Relaxed structures from a DFT study of a free-standing 1.55 nm diameter [111] nanowire of RhAl (Pm-3m); 74 atoms per repeat

They can include metastable forms, forms that only their symmetry keeps from distorting, and reference structures, such as a clean host or a free molecule. Many lattices were held, and may come from another functional.

A wire (37 Al and 37 Rh atoms), relaxed in PBEsol:
74
Lattice="5.157 0 0 0 25.6 0 0 -12.8 22.1702" pbc="T F F"
Al 4.308 5.212 4.734
Al 0.849 7.588 4.734
Al 2.518 2.827 4.896
Rh 1.731 5.225 4.886
Rh 3.426 7.575 4.886
Al 2.639 9.973 4.896
Rh 5.082 2.866 4.965
Rh 0.075 9.934 4.965
Al 4.308 1.494 6.881
Al 0.865 3.99 6.91
Rh 0 6.4 6.936
Al 2.579 6.4 6.893
Al 4.292 8.81 6.91
Al 0.849 11.306 6.881
Rh 1.731 1.619 6.968
Rh 3.444 4.021 6.965
Rh 1.713 8.779 6.965
Rh 3.426 11.181 6.968
Al 0.849 0.306 8.938
Al 4.308 12.494 8.938
Rh 3.426 0.444 9.003
Rh 0 2.807 9.011
Al 2.579 2.769 8.989
Rh 1.721 5.201 9.008
Al 4.301 5.195 8.997
Al 0.856 7.605 8.997
Rh 3.436 7.599 9.008
Rh 0 9.993 9.011
Al 2.579 10.031 8.989
Rh 1.731 12.356 9.003
Rh 0.075 -0.667 11.085
Al 2.639 -0.747 11.085
Rh 1.713 1.642 11.085
Al 4.292 1.579 11.085
Al 0.856 3.989 11.085
Rh 3.436 4.002 11.085
Rh 0 6.4 11.085
Al 2.579 6.4 11.085
Rh 1.721 8.798 11.085
Al 4.301 8.811 11.085
Al 0.865 11.221 11.085
Rh 3.444 11.158 11.085
Al 2.518 13.547 11.085
Rh 5.082 13.467 11.085
Al 0.849 0.306 13.232
Rh 3.426 0.444 13.167
Rh 0 2.807 13.159
Al 2.579 2.769 13.181
Rh 1.721 5.201 13.162
Al 4.301 5.195 13.173
Al 0.856 7.605 13.173
Rh 3.436 7.599 13.162
Rh 0 9.993 13.16
Al 2.579 10.031 13.181
Rh 1.731 12.356 13.167
Al 4.308 12.494 13.232
Rh 1.731 1.619 15.203
Rh 3.444 4.021 15.206
Rh 0 6.4 15.234
Rh 1.713 8.779 15.206
Rh 3.426 11.181 15.203
Al 4.308 1.494 15.289
Al 0.865 3.99 15.26
Al 2.579 6.4 15.278
Al 4.292 8.81 15.26
Al 0.849 11.306 15.289
Rh 5.082 2.866 17.205
Rh 0.075 9.934 17.205
Al 2.518 2.827 17.274
Rh 1.731 5.225 17.284
Rh 3.426 7.575 17.284
Al 2.639 9.973 17.274
Al 4.308 5.212 17.436
Al 0.849 7.588 17.436

A wire (37 Al and 37 Rh atoms), relaxed in r2SCAN:
74
Lattice="5.157 0 0 0 25.6 0 0 -12.8 22.1702" pbc="T F F"
Al 4.306 5.204 4.749
Al 0.851 7.596 4.749
Al 2.524 2.825 4.893
Rh 5.077 2.85 4.936
Rh 1.727 5.219 4.868
Rh 3.43 7.581 4.868
Rh 0.08 9.95 4.936
Al 2.633 9.975 4.893
Al 4.306 1.511 6.881
Al 0.861 3.98 6.894
Rh 0 6.4 6.93
Al 2.579 6.4 6.881
Al 4.296 8.82 6.894
Al 0.851 11.289 6.881
Rh 1.727 1.607 6.954
Rh 3.44 4.017 6.957
Rh 1.717 8.783 6.957
Rh 3.43 11.193 6.954
Al 0.851 0.315 8.953
Rh 3.43 0.426 8.999
Rh 0 2.801 9.007
Al 2.579 2.759 8.983
Rh 1.719 5.197 9.002
Al 4.298 5.195 8.998
Al 0.859 7.605 8.998
Rh 3.438 7.603 9.002
Rh 0 9.999 9.008
Al 2.579 10.041 8.983
Rh 1.727 12.374 8.999
Al 4.306 12.485 8.953
Al 2.633 -0.751 11.085
Rh 0.08 -0.7 11.085
Rh 1.717 1.633 11.085
Al 4.297 1.561 11.085
Al 0.859 3.99 11.085
Rh 3.438 3.994 11.085
Rh 0 6.4 11.085
Al 2.579 6.4 11.085
Rh 1.719 8.806 11.085
Al 4.298 8.81 11.085
Al 0.861 11.239 11.085
Rh 3.44 11.167 11.085
Rh 5.078 13.5 11.085
Al 2.524 13.551 11.085
Al 0.851 0.315 13.217
Rh 3.43 0.426 13.171
Rh 0 2.801 13.163
Al 2.579 2.759 13.187
Rh 1.719 5.197 13.169
Al 4.298 5.195 13.172
Al 0.859 7.605 13.172
Rh 3.438 7.603 13.169
Rh 0 9.999 13.163
Al 2.579 10.041 13.187
Rh 1.727 12.374 13.171
Al 4.306 12.485 13.217
Rh 1.727 1.607 15.216
Rh 3.44 4.017 15.213
Rh 0 6.4 15.241
Rh 1.717 8.783 15.213
Rh 3.431 11.193 15.216
Al 4.306 1.511 15.289
Al 0.861 3.98 15.276
Al 2.579 6.4 15.289
Al 4.297 8.82 15.276
Al 0.852 11.289 15.289
Rh 5.078 2.85 17.234
Rh 0.079 9.95 17.234
Al 2.524 2.825 17.278
Rh 1.727 5.219 17.302
Rh 3.431 7.581 17.302
Al 2.633 9.975 17.278
Al 4.306 5.204 17.421
Al 0.852 7.596 17.421
